Relaxed structures: I41/a ZrGeO4(001) on P-421m AgYTe2(100)

3 cells of ZrGeO4(001) on 2 of AgYTe2(100), with [100] along [001]; the film is strained by −2.4% and −4.8% in the plane and +3.5% along its normal. The learned potential PET-MAD placed the film on the substrate, for up to three pairs of terminations. DFT then relaxed up to 6 Å on each side of the interface, with the rest of the substrate held and the rest of the film rigid, and the same atoms of each slab alone.

The interface (14 Ag, 21 Ge, 84 O, 28 Te, 14 Y and 21 Zr atoms), relaxed in r2SCAN+rVV10:
182
Lattice="4.6337 0 0 0 14.2488 0 0 0 60.48" pbc="T T F"
Te 3.522 2.335 7.33
Te 3.522 9.46 7.33
Y 1.193 3.375 8.923
Y 1.193 10.5 8.923
Ag 3.801 0.658 9.45
Ag 3.801 7.782 9.45
Te 3.512 5.102 10.265
Te 3.512 12.227 10.265
Te 1.296 1.523 11.223
Te 1.296 8.648 11.223
Ag 4.59 3.663 12.582
Y 3.659 7.074 12.58
Ag 4.59 10.788 12.582
Y 3.659 14.199 12.58
Te 1.324 5.682 14.009
Te 1.324 12.807 14.009
Te 3.31 2.12 14.687
Te 3.31 9.245 14.687
Ag 0 0 16.129
Y 0.937 3.562 16.129
Ag 0 7.124 16.129
Y 0.937 10.687 16.129
Te 3.31 5.004 17.571
Te 3.31 12.129 17.571
Te 1.324 1.442 18.249
Te 1.324 8.566 18.249
Y 3.696 0 19.691
Ag 0 3.562 19.691
Y 3.696 7.124 19.691
Ag 0 10.687 19.691
Te 1.324 5.682 21.133
Te 1.324 12.807 21.133
Te 3.31 2.12 21.811
Te 3.31 9.245 21.811
Ag 0 0 23.253
Y 0.937 3.562 23.253
Ag 0 7.124 23.253
Y 0.937 10.687 23.253
Te 3.31 5.004 24.695
Te 3.31 12.129 24.695
Te 1.324 1.442 25.373
Te 1.324 8.566 25.373
Y 3.663 0.052 26.805
Ag 4.567 3.442 26.841
Y 3.678 7.173 26.789
Ag 4.576 10.58 26.833
Te 1.323 5.578 28.096
Te 1.276 12.719 28.166
Te 3.434 9.165 29.113
Te 3.501 2.008 29.155
Ag 3.98 6.566 29.919
Ag 3.752 13.581 29.97
Y 1.2 3.777 30.443
Y 1.114 10.869 30.475
Te 3.544 4.907 31.984
Te 3.442 11.916 32.08
O 0.263 1.715 34.872
O 2.592 4.363 34.932
O 0.256 6.444 34.901
O 2.621 9.121 34.875
O 0.27 11.159 34.898
O 2.63 13.931 34.887
Ge 1.431 0.679 35.679
Ge 1.425 5.415 35.706
Ge 1.455 10.15 35.692
Zr 3.752 3.033 35.92
Zr 3.756 7.788 35.909
Zr 3.753 12.54 35.862
O 2.273 1.859 36.693
O 0.569 4.234 36.703
O 2.29 6.601 36.688
O 0.599 8.963 36.686
O 2.305 11.352 36.667
O 0.58 13.722 36.651
O 4.567 1.945 37.702
O 2.925 4.125 37.717
O 4.573 6.703 37.711
O 2.937 8.882 37.7
O 4.582 11.454 37.691
O 2.931 13.622 37.69
Ge 3.745 0.657 38.545
Ge 3.758 10.172 38.542
Zr 1.431 3.037 38.596
Ge 3.752 5.413 38.553
Zr 1.438 7.793 38.592
Zr 1.437 12.539 38.581
O 2.517 1.488 39.467
O 0.352 4.587 39.472
O 2.517 6.243 39.468
O 0.353 9.341 39.464
O 2.519 10.993 39.459
O 0.354 14.085 39.456
O 0.355 2.217 40.411
O 2.515 3.861 40.411
O 0.355 6.967 40.411
O 2.515 8.611 40.411
O 0.355 11.716 40.411
O 2.515 13.36 40.411
Zr 1.436 0.666 41.3
Ge 3.752 3.04 41.325
Zr 1.436 5.416 41.3
Ge 3.752 7.79 41.325
Zr 1.436 10.165 41.3
Ge 3.752 12.539 41.325
O 2.927 1.786 42.214
O 4.574 4.298 42.212
O 2.927 6.535 42.214
O 4.574 9.048 42.212
O 2.927 11.285 42.214
O 4.574 13.797 42.212
O 0.611 1.784 43.138
O 2.256 4.299 43.138
O 0.611 6.534 43.138
O 2.256 9.048 43.138
O 0.611 11.283 43.138
O 2.256 13.798 43.138
Ge 1.435 3.04 44.026
Ge 1.435 7.79 44.026
Ge 1.435 12.539 44.026
Zr 3.752 0.664 44.052
Zr 3.752 5.414 44.052
Zr 3.752 10.163 44.052
O 2.673 2.219 44.939
O 0.199 3.861 44.94
O 2.673 6.968 44.939
O 0.199 8.611 44.94
O 2.673 11.718 44.939
O 0.199 13.36 44.94
O 0.198 1.486 45.874
O 2.672 4.592 45.873
O 0.198 6.236 45.874
O 2.672 9.342 45.873
O 0.198 10.986 45.874
O 2.672 14.091 45.873
Ge 1.435 0.665 46.788
Zr 3.753 3.041 46.763
Ge 1.435 5.415 46.788
Zr 3.753 7.79 46.763
Ge 1.435 10.164 46.788
Zr 3.753 12.54 46.763
O 2.257 1.923 47.675
O 0.61 4.16 47.677
O 2.257 6.673 47.675
O 0.61 8.91 47.677
O 2.257 11.423 47.675
O 0.61 13.659 47.677
O 4.572 1.933 48.61
O 2.93 4.146 48.61
O 4.572 6.683 48.61
O 2.93 8.896 48.61
O 4.572 11.432 48.61
O 2.93 13.646 48.61
Ge 3.749 0.666 49.484
Zr 1.432 3.041 49.52
Ge 3.749 5.416 49.484
Zr 1.432 7.791 49.52
Ge 3.749 10.165 49.484
Zr 1.432 12.54 49.52
O 2.499 1.497 50.367
O 0.367 4.586 50.369
O 2.499 6.246 50.367
O 0.367 9.336 50.369
O 2.499 10.996 50.367
O 0.367 14.085 50.369
O 0.295 2.184 51.396
O 2.573 3.899 51.397
O 0.295 6.934 51.396
O 2.573 8.649 51.397
O 0.295 11.684 51.396
O 2.573 13.398 51.397
Zr 1.433 0.667 52.153
Zr 1.433 5.417 52.153
Zr 1.433 10.166 52.153
Ge 3.751 3.041 52.394
Ge 3.751 7.791 52.394
Ge 3.751 12.54 52.394
O 2.748 1.833 53.178
O 0.12 4.248 53.178
O 2.748 6.582 53.178
O 0.12 8.998 53.178
O 2.748 11.332 53.178
O 0.12 13.748 53.178

The strained slab of I41/a ZrGeO4(001) alone (21 Ge, 84 O and 21 Zr atoms), relaxed in r2SCAN+rVV10:
126
Lattice="4.6337 0 0 0 14.2488 0 0 0 32" pbc="T T F"
O 0.248 1.698 6.853
O 2.616 4.394 6.853
O 0.248 6.448 6.853
O 2.616 9.143 6.853
O 0.248 11.198 6.853
O 2.616 13.893 6.853
Ge 1.432 0.671 7.642
Ge 1.432 5.421 7.642
Ge 1.432 10.171 7.642
Zr 3.749 3.046 7.864
Zr 3.749 7.796 7.864
Zr 3.749 12.545 7.864
O 2.282 1.859 8.64
O 0.582 4.234 8.641
O 2.282 6.608 8.64
O 0.582 8.983 8.641
O 2.282 11.358 8.64
O 0.582 13.733 8.641
O 4.568 1.961 9.668
O 2.93 4.132 9.668
O 4.568 6.71 9.668
O 2.93 8.882 9.668
O 4.568 11.46 9.668
O 2.93 13.631 9.668
Ge 3.749 0.671 10.511
Ge 3.749 5.421 10.511
Ge 3.749 10.17 10.511
Zr 1.432 3.046 10.553
Zr 1.432 7.796 10.553
Zr 1.432 12.545 10.553
O 2.515 1.498 11.429
O 0.35 4.594 11.428
O 2.515 6.247 11.429
O 0.35 9.344 11.428
O 2.515 10.997 11.429
O 0.35 14.093 11.428
O 0.353 2.223 12.374
O 2.512 3.867 12.374
O 0.353 6.973 12.374
O 2.512 8.617 12.374
O 0.353 11.723 12.374
O 2.512 13.366 12.374
Zr 1.433 0.672 13.263
Ge 3.749 3.046 13.288
Zr 1.433 5.422 13.263
Ge 3.749 7.796 13.288
Zr 1.433 10.171 13.263
Ge 3.749 12.545 13.288
O 2.924 1.792 14.177
O 4.571 4.304 14.175
O 2.924 6.541 14.177
O 4.571 9.054 14.175
O 2.924 11.291 14.177
O 4.571 13.804 14.175
O 0.609 1.79 15.101
O 2.253 4.305 15.101
O 0.609 6.54 15.101
O 2.253 9.054 15.101
O 0.609 11.289 15.101
O 2.253 13.804 15.101
Zr 3.749 0.67 16.015
Ge 1.433 3.046 15.989
Zr 3.749 5.42 16.015
Ge 1.433 7.796 15.989
Zr 3.749 10.169 16.015
Ge 1.433 12.545 15.989
O 2.671 2.225 16.902
O 0.196 3.867 16.903
O 2.671 6.974 16.902
O 0.196 8.617 16.903
O 2.671 11.724 16.902
O 0.196 13.366 16.903
O 0.195 1.492 17.837
O 2.67 4.598 17.837
O 0.195 6.242 17.837
O 2.67 9.348 17.837
O 0.195 10.992 17.837
O 2.67 14.097 17.837
Zr 3.75 3.047 18.726
Zr 3.75 7.796 18.726
Zr 3.75 12.546 18.726
Ge 1.432 0.671 18.751
Ge 1.432 5.421 18.751
Ge 1.432 10.171 18.751
O 2.255 1.93 19.638
O 0.607 4.166 19.64
O 2.255 6.679 19.638
O 0.607 8.916 19.64
O 2.255 11.429 19.638
O 0.607 13.666 19.64
O 4.569 1.939 20.573
O 2.927 4.152 20.573
O 4.569 6.689 20.573
O 2.927 8.902 20.573
O 4.569 11.438 20.573
O 2.927 13.652 20.573
Ge 3.746 0.672 21.447
Ge 3.746 5.422 21.447
Ge 3.746 10.171 21.447
Zr 1.429 3.047 21.483
Zr 1.429 7.797 21.483
Zr 1.429 12.547 21.483
O 2.497 1.503 22.33
O 0.364 4.592 22.332
O 2.497 6.252 22.33
O 0.364 9.342 22.332
O 2.497 11.002 22.33
O 0.364 14.092 22.332
O 0.292 2.19 23.359
O 2.57 3.905 23.36
O 0.292 6.94 23.359
O 2.57 8.655 23.36
O 0.292 11.69 23.359
O 2.57 13.404 23.36
Zr 1.431 0.673 24.116
Zr 1.431 5.423 24.116
Zr 1.431 10.173 24.116
Ge 3.748 3.047 24.358
Ge 3.748 7.797 24.358
Ge 3.748 12.547 24.358
O 2.745 1.839 25.141
O 0.117 4.255 25.142
O 2.745 6.588 25.141
O 0.117 9.004 25.142
O 2.745 11.338 25.141
O 0.117 13.754 25.142
